Relaxed structures from a DFT study of these cases:
- the reaction Ga(hfac)* + F* + Hhfac(g) → Ga(hfac)2* + HF(g) at the added Ga atom (originally bonded to 6 F) on GaF3(01-12) with one added GaF3 unit
- the reaction Ga(hfac)2* + F* → GaF(hfac)2(g) at the added Ga atom (originally bonded to 6 F) on GaF3(01-12) with one added GaF3 unit
- the reaction Ga* + 3 F* → GaF3(g) at the added Ga atom (originally bonded to 6 F) on GaF3(01-12) with one added GaF3 unit
- the reaction Ga* + 3 F* + 2 Hhfac(g) → GaF(hfac)2(g) + 2 HF(g) at the added Ga atom (originally bonded to 6 F) on GaF3(01-12) with one added GaF3 unit
- the etch reaction GaF3(s) + 2 Hhfac(g) → GaF(hfac)2(g) + 2 HF(g) of bulk GaF3 (R-3c)
- the added Ga atom (originally bonded to 6 F) carrying 1 hfac (the surface has 1 F fewer) on GaF3(01-12) with one added GaF3 unit
- the added Ga atom (originally bonded to 6 F) carrying 2 hfac (the surface has 2 F fewer) on GaF3(01-12) with one added GaF3 unit

They can include metastable forms and reference structures, such as a clean host or a free molecule. Learned potentials proposed many of the starting structures, and made any amorphous part.

A slab (C10F157Ga49H2O4), relaxed in r2SCAN+rVV10 with the first 56 atoms held:
222
Lattice="14.2072 0 0 0.9766 14.1736 0 0 0 32.5" pbc="T T F"
F 6.819 0.623 6
F 13.922 0.623 6
F 3.511 4.167 6.001
F 10.614 4.166 6
F 7.306 7.71 6
F 14.411 7.71 6.001
F 3.999 11.253 6.001
F 11.103 11.253 6
F 2.131 0.551 7.268
F 9.235 0.551 7.268
F 4.355 1.89 7.332
F 11.459 1.89 7.331
F 5.927 4.095 7.269
F 13.031 4.095 7.268
F 1.047 5.433 7.332
F 8.151 5.433 7.331
F 2.62 7.638 7.269
F 9.723 7.638 7.268
F 4.843 8.977 7.332
F 11.947 8.977 7.331
F 6.415 11.182 7.269
F 13.519 11.181 7.269
F 1.536 12.52 7.332
F 8.639 12.52 7.331
Ga 0.254 0.226 7.605
Ga 7.357 0.226 7.605
Ga 4.05 3.77 7.606
Ga 11.153 3.77 7.605
Ga 0.742 7.313 7.606
Ga 7.846 7.313 7.605
Ga 4.538 10.857 7.606
Ga 11.642 10.857 7.605
Ga 3.792 0.278 8.02
Ga 10.896 0.278 8.02
Ga 0.484 3.821 8.02
Ga 7.588 3.821 8.02
Ga 4.28 7.365 8.02
Ga 11.384 7.365 8.02
Ga 0.973 10.908 8.02
Ga 8.076 10.908 8.02
F 7.137 2.047 8.249
F 14.241 2.047 8.249
F 2.252 3.317 8.225
F 9.355 3.317 8.225
F 3.829 5.591 8.25
F 10.933 5.591 8.249
F 6.048 6.86 8.226
F 13.151 6.86 8.225
F 7.626 9.134 8.249
F 14.729 9.134 8.25
F 2.74 10.403 8.226
F 9.844 10.403 8.225
F 4.318 12.678 8.249
F 11.421 12.678 8.249
F 6.536 13.947 8.225
F 13.639 13.947 8.225
F 4.571 3.447 9.467
F 11.674 3.443 9.462
F 1.256 6.992 9.475
F 8.364 6.992 9.466
F 5.071 10.533 9.461
F 12.136 10.563 9.503
F 1.758 14.071 9.46
F 8.851 14.081 9.467
F 3.414 0.881 9.709
F 10.514 0.876 9.707
F 7.212 4.42 9.711
F 14.315 4.417 9.71
F 3.913 7.967 9.711
F 11.017 7.958 9.712
F 7.722 11.51 9.715
F 14.8 11.53 9.695
F 12.874 0.878 10.84
F 2.963 11.52 10.823
F 5.761 0.892 10.854
F 1.012 2.235 10.869
F 8.112 2.247 10.88
F 2.461 4.423 10.861
F 9.56 4.431 10.861
F 4.816 5.785 10.876
F 11.915 5.777 10.867
F 6.259 7.977 10.861
F 13.37 7.964 10.886
F 1.519 9.315 10.858
F 8.606 9.333 10.882
F 10.066 11.531 10.934
F 5.299 12.877 10.874
F 12.402 12.865 10.919
Ga 0.465 0.459 11.208
Ga 7.566 0.47 11.218
Ga 4.265 4.013 11.218
Ga 11.366 4.009 11.213
Ga 0.964 7.546 11.243
Ga 8.064 7.557 11.22
Ga 4.759 11.098 11.21
Ga 11.869 11.088 11.307
Ga 1.217 11.094 11.43
Ga 4.023 0.476 11.477
Ga 11.122 0.472 11.466
Ga 0.715 4.007 11.475
Ga 7.819 4.021 11.483
Ga 11.619 7.55 11.482
Ga 4.52 7.561 11.481
Ga 8.316 11.109 11.492
F 2.215 0.053 11.827
F 9.311 0.058 11.827
F 3.731 2.304 11.843
F 10.83 2.304 11.826
F 6.009 3.6 11.835
F 13.113 3.586 11.826
F 0.427 5.828 11.842
F 7.522 5.848 11.84
F 2.72 7.123 11.823
F 9.804 7.125 11.821
F 4.225 9.392 11.839
F 11.313 9.363 11.846
F 13.645 10.642 11.808
F 6.501 10.689 11.828
F 0.935 12.919 11.839
F 8.001 12.94 11.841
F 0.096 1.089 12.981
F 7.175 1.116 12.981
F 10.992 4.636 12.986
F 3.894 4.652 12.99
F 0.644 8.153 13.026
F 7.685 8.188 12.991
F 4.385 11.741 12.984
F 11.602 11.645 13.099
F 4.548 0.134 13.24
F 11.692 0.193 13.207
F 1.252 3.636 13.228
F 8.345 3.688 13.247
F 5.057 7.225 13.241
F 12.139 7.176 13.229
F 1.837 10.752 13.158
F 8.827 10.766 13.248
F 9.554 1.096 14.381
F 13.374 4.57 14.445
F 1.55 5.939 14.422
F 10.057 8.115 14.436
F 12.466 9.487 14.421
F 13.948 11.721 14.36
F 2.456 1.016 14.453
F 4.842 2.445 14.484
F 11.957 2.46 14.533
F 6.262 4.575 14.479
F 8.635 5.992 14.503
F 2.978 8.116 14.455
F 5.328 9.537 14.495
F 6.763 11.662 14.468
F 9.125 13.097 14.485
F 2.041 13.073 14.568
Ga 0.649 0.711 14.677
Ga 7.766 0.713 14.664
Ga 4.461 4.246 14.679
Ga 11.567 4.264 14.68
Ga 8.261 7.797 14.683
Ga 4.967 11.338 14.669
Ga 1.184 7.731 14.752
Ga 1.464 11.283 14.949
Ga 12.156 11.279 14.894
Ga 11.334 0.695 15.045
Ga 4.266 0.683 15.094
Ga 0.968 4.214 15.072
Ga 8.07 4.226 15.11
Ga 4.761 7.768 15.101
Ga 11.865 7.789 15.074
Ga 8.585 11.315 15.107
F 13.703 7.307 15.348
F 0.977 9.497 15.345
F 11.82 13.078 15.303
F 6.118 0.263 15.371
F 13.206 0.254 15.352
F 0.506 2.373 15.439
F 2.824 3.784 15.379
F 9.924 3.796 15.38
F 4.298 5.922 15.449
F 11.408 5.922 15.441
F 6.61 7.338 15.379
F 8.09 9.461 15.45
F 3.296 10.892 15.364
F 10.392 10.855 15.36
F 4.791 12.999 15.445
F 7.609 2.374 15.45
F 12.797 11.089 16.636
F 3.888 1.226 16.705
F 10.905 1.169 16.681
F 0.623 4.741 16.698
F 7.722 4.763 16.73
F 4.433 8.341 16.725
F 11.494 8.297 16.698
F 1.164 11.728 16.699
F 8.197 11.886 16.71
F 1.778 7.344 16.752
F 13.27 1.827 17.825
O 13.892 13.396 18.036
F 14.307 6.978 18.132
C 1.281 7.522 18.084
O 14.325 9.556 18.117
Ga 13.994 11.466 18.105
C 1.236 9.03 18.378
F 2.136 6.865 18.835
C 13.144 14.102 18.771
C 12.595 1.402 18.89
C 2.368 9.637 18.9
H 3.284 9.075 18.997
F 4.024 12.494 19.028
F 11.568 2.219 19.116
O 12.535 11.324 19.316
O 1.29 11.712 19.333
C 2.3 10.953 19.353
C 12.091 13.656 19.569
C 11.864 12.305 19.769
F 9.805 11.189 19.907
C 3.559 11.616 19.93
F 13.423 1.477 19.953
H 10.5 0.206 20.08
F 4.524 10.729 20.186
C 10.692 11.854 20.651
F 3.276 12.273 21.054
F 10.068 12.888 21.226
F 11.13 11.04 21.616

A slab (C10F157Ga49H2O4), relaxed in r2SCAN+rVV10 with the first 56 atoms held:
222
Lattice="14.2072 0 0 0.9766 14.1736 0 0 0 32.5" pbc="T T F"
F 6.819 0.623 6
F 13.922 0.623 6
F 3.511 4.167 6.001
F 10.614 4.166 6
F 7.306 7.71 6
F 14.411 7.71 6.001
F 3.999 11.253 6.001
F 11.103 11.253 6
F 2.131 0.551 7.268
F 9.235 0.551 7.268
F 4.355 1.89 7.332
F 11.459 1.89 7.331
F 5.927 4.095 7.269
F 13.031 4.095 7.268
F 1.047 5.433 7.332
F 8.151 5.433 7.331
F 2.62 7.638 7.269
F 9.723 7.638 7.268
F 4.843 8.977 7.332
F 11.947 8.977 7.331
F 6.415 11.182 7.269
F 13.519 11.181 7.269
F 1.536 12.52 7.332
F 8.639 12.52 7.331
Ga 0.254 0.226 7.605
Ga 7.357 0.226 7.605
Ga 4.05 3.77 7.606
Ga 11.153 3.77 7.605
Ga 0.742 7.313 7.606
Ga 7.846 7.313 7.605
Ga 4.538 10.857 7.606
Ga 11.642 10.857 7.605
Ga 3.792 0.278 8.02
Ga 10.896 0.278 8.02
Ga 0.484 3.821 8.02
Ga 7.588 3.821 8.02
Ga 4.28 7.365 8.02
Ga 11.384 7.365 8.02
Ga 0.973 10.908 8.02
Ga 8.076 10.908 8.02
F 7.137 2.047 8.249
F 14.241 2.047 8.249
F 2.252 3.317 8.225
F 9.355 3.317 8.225
F 3.829 5.591 8.25
F 10.933 5.591 8.249
F 6.048 6.86 8.226
F 13.151 6.86 8.225
F 7.626 9.134 8.249
F 14.729 9.134 8.25
F 2.74 10.403 8.226
F 9.844 10.403 8.225
F 4.318 12.678 8.249
F 11.421 12.678 8.249
F 6.536 13.947 8.225
F 13.639 13.947 8.225
F 4.571 3.447 9.466
F 11.674 3.443 9.462
F 1.256 6.992 9.475
F 8.364 6.992 9.466
F 5.072 10.533 9.461
F 12.136 10.563 9.503
F 1.758 14.071 9.46
F 8.852 14.08 9.466
F 3.415 0.88 9.71
F 10.514 0.874 9.708
F 7.213 4.421 9.711
F 14.315 4.417 9.71
F 3.914 7.967 9.711
F 11.017 7.958 9.711
F 7.722 11.51 9.715
F 14.8 11.53 9.695
F 12.874 0.878 10.842
F 2.963 11.519 10.823
F 5.762 0.891 10.854
F 1.012 2.234 10.869
F 8.112 2.247 10.878
F 2.461 4.422 10.861
F 9.561 4.431 10.86
F 4.817 5.785 10.876
F 11.915 5.777 10.867
F 6.259 7.976 10.861
F 13.37 7.964 10.886
F 1.52 9.314 10.859
F 8.606 9.333 10.881
F 10.067 11.531 10.934
F 5.3 12.877 10.874
F 12.403 12.865 10.921
Ga 0.466 0.459 11.208
Ga 7.567 0.469 11.218
Ga 4.265 4.012 11.218
Ga 11.367 4.009 11.213
Ga 0.964 7.546 11.243
Ga 8.064 7.557 11.219
Ga 4.76 11.098 11.21
Ga 11.869 11.088 11.308
Ga 1.217 11.094 11.43
Ga 4.024 0.476 11.478
Ga 11.123 0.472 11.468
Ga 0.715 4.006 11.475
Ga 7.82 4.02 11.482
Ga 11.619 7.55 11.482
Ga 4.52 7.56 11.481
Ga 8.317 11.108 11.491
F 2.216 0.052 11.826
F 9.312 0.06 11.829
F 3.732 2.303 11.844
F 10.83 2.305 11.825
F 6.01 3.598 11.833
F 13.113 3.586 11.826
F 0.427 5.827 11.842
F 7.522 5.847 11.84
F 2.72 7.122 11.822
F 9.804 7.125 11.821
F 4.226 9.392 11.839
F 11.313 9.363 11.846
F 13.646 10.641 11.809
F 6.501 10.688 11.828
F 0.936 12.918 11.84
F 8.002 12.939 11.841
F 0.098 1.088 12.982
F 7.176 1.116 12.981
F 10.993 4.636 12.986
F 3.895 4.651 12.99
F 0.644 8.152 13.026
F 7.683 8.188 12.99
F 4.386 11.741 12.984
F 11.603 11.646 13.101
F 4.551 0.135 13.241
F 11.689 0.195 13.21
F 1.253 3.636 13.227
F 8.349 3.686 13.245
F 5.056 7.224 13.241
F 12.138 7.177 13.229
F 1.838 10.752 13.159
F 8.828 10.763 13.246
F 2.458 1.015 14.45
F 9.554 1.095 14.396
F 13.375 4.569 14.446
F 1.55 5.938 14.422
F 10.056 8.114 14.435
F 12.465 9.487 14.422
F 13.95 11.721 14.364
F 4.846 2.445 14.489
F 11.955 2.461 14.536
F 6.263 4.578 14.466
F 8.634 5.991 14.499
F 2.978 8.112 14.455
F 5.331 9.536 14.494
F 6.765 11.662 14.465
F 9.125 13.095 14.481
F 2.044 13.072 14.573
Ga 0.652 0.71 14.677
Ga 7.765 0.711 14.665
Ga 4.464 4.247 14.679
Ga 11.566 4.265 14.68
Ga 8.26 7.796 14.682
Ga 4.969 11.336 14.669
Ga 1.183 7.73 14.752
Ga 12.157 11.28 14.895
Ga 1.466 11.281 14.95
Ga 4.266 0.682 15.095
Ga 11.337 0.695 15.053
Ga 0.969 4.213 15.071
Ga 8.068 4.226 15.103
Ga 4.761 7.768 15.101
Ga 11.864 7.79 15.074
Ga 8.586 11.313 15.104
F 13.701 7.306 15.347
F 0.977 9.496 15.343
F 11.821 13.078 15.308
F 6.118 0.26 15.374
F 13.208 0.254 15.352
F 0.51 2.372 15.438
F 7.603 2.376 15.445
F 2.826 3.784 15.376
F 9.921 3.798 15.38
F 11.407 5.922 15.442
F 6.61 7.338 15.38
F 8.089 9.459 15.449
F 3.298 10.889 15.362
F 10.393 10.855 15.359
F 4.792 12.997 15.445
F 4.303 5.92 15.452
F 12.798 11.087 16.638
F 3.885 1.223 16.706
F 10.92 1.171 16.692
F 0.627 4.739 16.699
F 7.707 4.767 16.719
F 4.429 8.345 16.723
F 11.488 8.298 16.697
F 1.172 11.719 16.703
F 8.199 11.883 16.707
F 1.772 7.343 16.753
F 13.304 1.815 17.819
O 13.903 13.389 18.03
F 14.296 6.971 18.127
C 1.273 7.513 18.086
O 14.325 9.55 18.111
Ga 13.999 11.46 18.104
C 1.23 9.019 18.389
F 2.124 6.848 18.834
C 13.18 14.099 18.785
C 12.644 1.396 18.895
C 2.356 9.617 18.932
H 3.265 9.047 19.048
F 11.627 2.22 19.138
F 4.079 12.402 19.066
O 12.547 11.325 19.326
O 1.29 11.703 19.342
C 2.291 10.934 19.384
C 12.141 13.662 19.604
C 11.901 12.312 19.802
F 13.49 1.465 19.944
F 9.878 11.143 20.027
C 3.547 11.582 19.986
H 10.569 0.215 20.133
F 4.469 10.675 20.32
C 10.754 11.87 20.721
F 3.243 12.297 21.066
F 10.109 12.911 21.257
F 11.234 11.117 21.718

A slab (C10F157Ga49H2O4), relaxed in r2SCAN+rVV10 with the first 56 atoms held:
222
Lattice="14.2072 0 0 0.9766 14.1736 0 0 0 32.5" pbc="T T F"
F 6.819 0.623 6
F 13.922 0.623 6
F 3.511 4.167 6.001
F 10.614 4.166 6
F 7.306 7.71 6
F 14.411 7.71 6.001
F 3.999 11.253 6.001
F 11.103 11.253 6
F 2.131 0.551 7.268
F 9.235 0.551 7.268
F 4.355 1.89 7.332
F 11.459 1.89 7.331
F 5.927 4.095 7.269
F 13.031 4.095 7.268
F 1.047 5.433 7.332
F 8.151 5.433 7.331
F 2.62 7.638 7.269
F 9.723 7.638 7.268
F 4.843 8.977 7.332
F 11.947 8.977 7.331
F 6.415 11.182 7.269
F 13.519 11.181 7.269
F 1.536 12.52 7.332
F 8.639 12.52 7.331
Ga 0.254 0.226 7.605
Ga 7.357 0.226 7.605
Ga 4.05 3.77 7.606
Ga 11.153 3.77 7.605
Ga 0.742 7.313 7.606
Ga 7.846 7.313 7.605
Ga 4.538 10.857 7.606
Ga 11.642 10.857 7.605
Ga 3.792 0.278 8.02
Ga 10.896 0.278 8.02
Ga 0.484 3.821 8.02
Ga 7.588 3.821 8.02
Ga 4.28 7.365 8.02
Ga 11.384 7.365 8.02
Ga 0.973 10.908 8.02
Ga 8.076 10.908 8.02
F 7.137 2.047 8.249
F 14.241 2.047 8.249
F 2.252 3.317 8.225
F 9.355 3.317 8.225
F 3.829 5.591 8.25
F 10.933 5.591 8.249
F 6.048 6.86 8.226
F 13.151 6.86 8.225
F 7.626 9.134 8.249
F 14.729 9.134 8.25
F 2.74 10.403 8.226
F 9.844 10.403 8.225
F 4.318 12.678 8.249
F 11.421 12.678 8.249
F 6.536 13.947 8.225
F 13.639 13.947 8.225
F 4.569 3.448 9.47
F 11.676 3.437 9.457
F 1.252 7 9.482
F 8.362 6.986 9.462
F 5.064 10.539 9.466
F 12.143 10.554 9.487
F 1.766 14.074 9.458
F 8.848 14.086 9.477
F 3.429 0.88 9.714
F 10.511 0.876 9.706
F 7.209 4.413 9.713
F 14.319 4.421 9.71
F 3.905 7.967 9.709
F 11.009 7.961 9.704
F 7.714 11.509 9.714
F 14.812 11.523 9.702
F 12.88 0.885 10.831
F 11.912 5.772 10.845
F 2.96 11.526 10.837
F 5.775 0.896 10.887
F 1.019 2.244 10.868
F 8.113 2.242 10.895
F 2.462 4.429 10.867
F 9.557 4.424 10.853
F 4.812 5.787 10.879
F 6.253 7.973 10.853
F 13.368 7.967 10.886
F 1.518 9.32 10.883
F 8.599 9.33 10.877
F 10.057 11.525 10.908
F 5.302 12.88 10.886
F 12.404 12.864 10.9
Ga 0.472 0.467 11.201
Ga 7.579 0.464 11.24
Ga 4.266 4.014 11.222
Ga 11.365 4.006 11.204
Ga 8.058 7.553 11.212
Ga 4.754 11.103 11.22
Ga 0.96 7.553 11.254
Ga 11.861 11.084 11.277
Ga 4.031 0.479 11.487
Ga 11.134 0.469 11.459
Ga 0.716 4.015 11.478
Ga 7.819 4.017 11.486
Ga 11.615 7.543 11.466
Ga 4.512 7.565 11.476
Ga 1.215 11.102 11.457
Ga 8.311 11.104 11.489
F 2.22 0.061 11.832
F 9.328 0.055 11.842
F 3.732 2.306 11.848
F 10.833 2.301 11.819
F 6.009 3.601 11.842
F 13.114 3.591 11.823
F 0.424 5.835 11.848
F 7.521 5.843 11.84
F 2.715 7.127 11.831
F 9.801 7.115 11.805
F 4.219 9.394 11.837
F 11.299 9.357 11.814
F 13.632 10.644 11.797
F 6.496 10.689 11.83
F 0.93 12.934 11.837
F 8.009 12.934 11.85
F 0.107 1.114 12.971
F 7.23 1.094 13.023
F 10.979 4.637 12.971
F 3.896 4.653 12.998
F 0.632 8.158 13.046
F 7.672 8.182 12.978
F 4.379 11.75 12.996
F 11.558 11.654 13.055
F 11.712 0.185 13.196
F 1.259 3.666 13.236
F 12.155 7.121 13.199
F 5.043 7.226 13.237
F 1.827 10.783 13.189
F 8.811 10.759 13.249
F 4.568 0.144 13.25
F 8.345 3.682 13.252
F 12.395 9.437 14.264
F 13.927 11.713 14.276
F 2.489 1.056 14.438
F 13.373 4.58 14.419
F 10.049 8.096 14.356
F 9.598 1.059 14.51
F 4.846 2.459 14.504
F 11.972 2.452 14.45
F 6.264 4.577 14.499
F 1.528 5.984 14.477
F 8.649 5.977 14.501
F 2.967 8.138 14.474
F 5.283 9.555 14.463
F 6.739 11.646 14.497
F 2.074 13.095 14.544
F 9.128 13.072 14.506
Ga 0.694 0.739 14.653
Ga 7.796 0.688 14.721
Ga 11.572 4.246 14.654
Ga 4.458 4.259 14.691
Ga 8.261 7.779 14.663
Ga 4.929 11.346 14.693
Ga 1.177 7.786 14.782
Ga 12.146 11.235 14.808
Ga 11.41 0.677 15.045
Ga 11.845 7.775 15.008
Ga 1.415 11.352 14.999
Ga 4.289 0.69 15.103
Ga 0.955 4.243 15.081
Ga 8.077 4.216 15.112
Ga 4.763 7.779 15.088
Ga 8.57 11.296 15.113
F 13.279 0.237 15.347
F 6.611 7.324 15.348
F 10.395 10.859 15.348
F 11.91 13.043 15.267
F 6.132 0.259 15.403
F 0.518 2.389 15.444
F 2.811 3.816 15.395
F 9.94 3.78 15.375
F 11.42 5.913 15.418
F 13.69 7.384 15.405
F 8.108 9.431 15.449
F 0.973 9.552 15.366
F 3.247 10.953 15.423
F 7.622 2.369 15.464
F 4.293 5.935 15.452
F 4.785 13.019 15.451
F 12.888 10.648 16.418
F 11.382 8.271 16.628
F 3.898 1.231 16.712
F 11.255 1.262 16.697
F 0.537 4.773 16.693
F 7.75 4.762 16.733
F 4.497 8.379 16.703
F 8.175 11.829 16.725
F 0.884 11.97 16.663
F 1.809 7.444 16.84
F 10.072 13.999 17.274
O 12.282 12.645 17.824
Ga 13.714 11.333 18.006
C 1.569 7.669 18.228
O 0.749 9.864 18.172
C 14.618 8.658 18.392
C 10.587 14.142 18.509
C 12.024 13.589 18.611
F 1.326 6.482 18.736
F 2.687 8.147 18.71
C 13.386 8.172 18.774
F 9.527 1.246 18.863
H 13.226 7.109 18.861
F 9.983 9.135 19.028
O 12.399 10.314 19.04
C 12.345 9.057 19.071
O 14.559 12.4 19.33
F 9.824 13.424 19.344
F 10.888 7.193 19.363
C 11.007 8.503 19.587
C 12.864 14.067 19.619
C 14.067 13.439 19.885
H 11.59 0.749 20.205
F 0.997 0.1 20.49
F 10.952 8.703 20.917
C 14.978 13.984 20.992
F 13.504 0.916 21.556
F 0.925 13.059 21.947
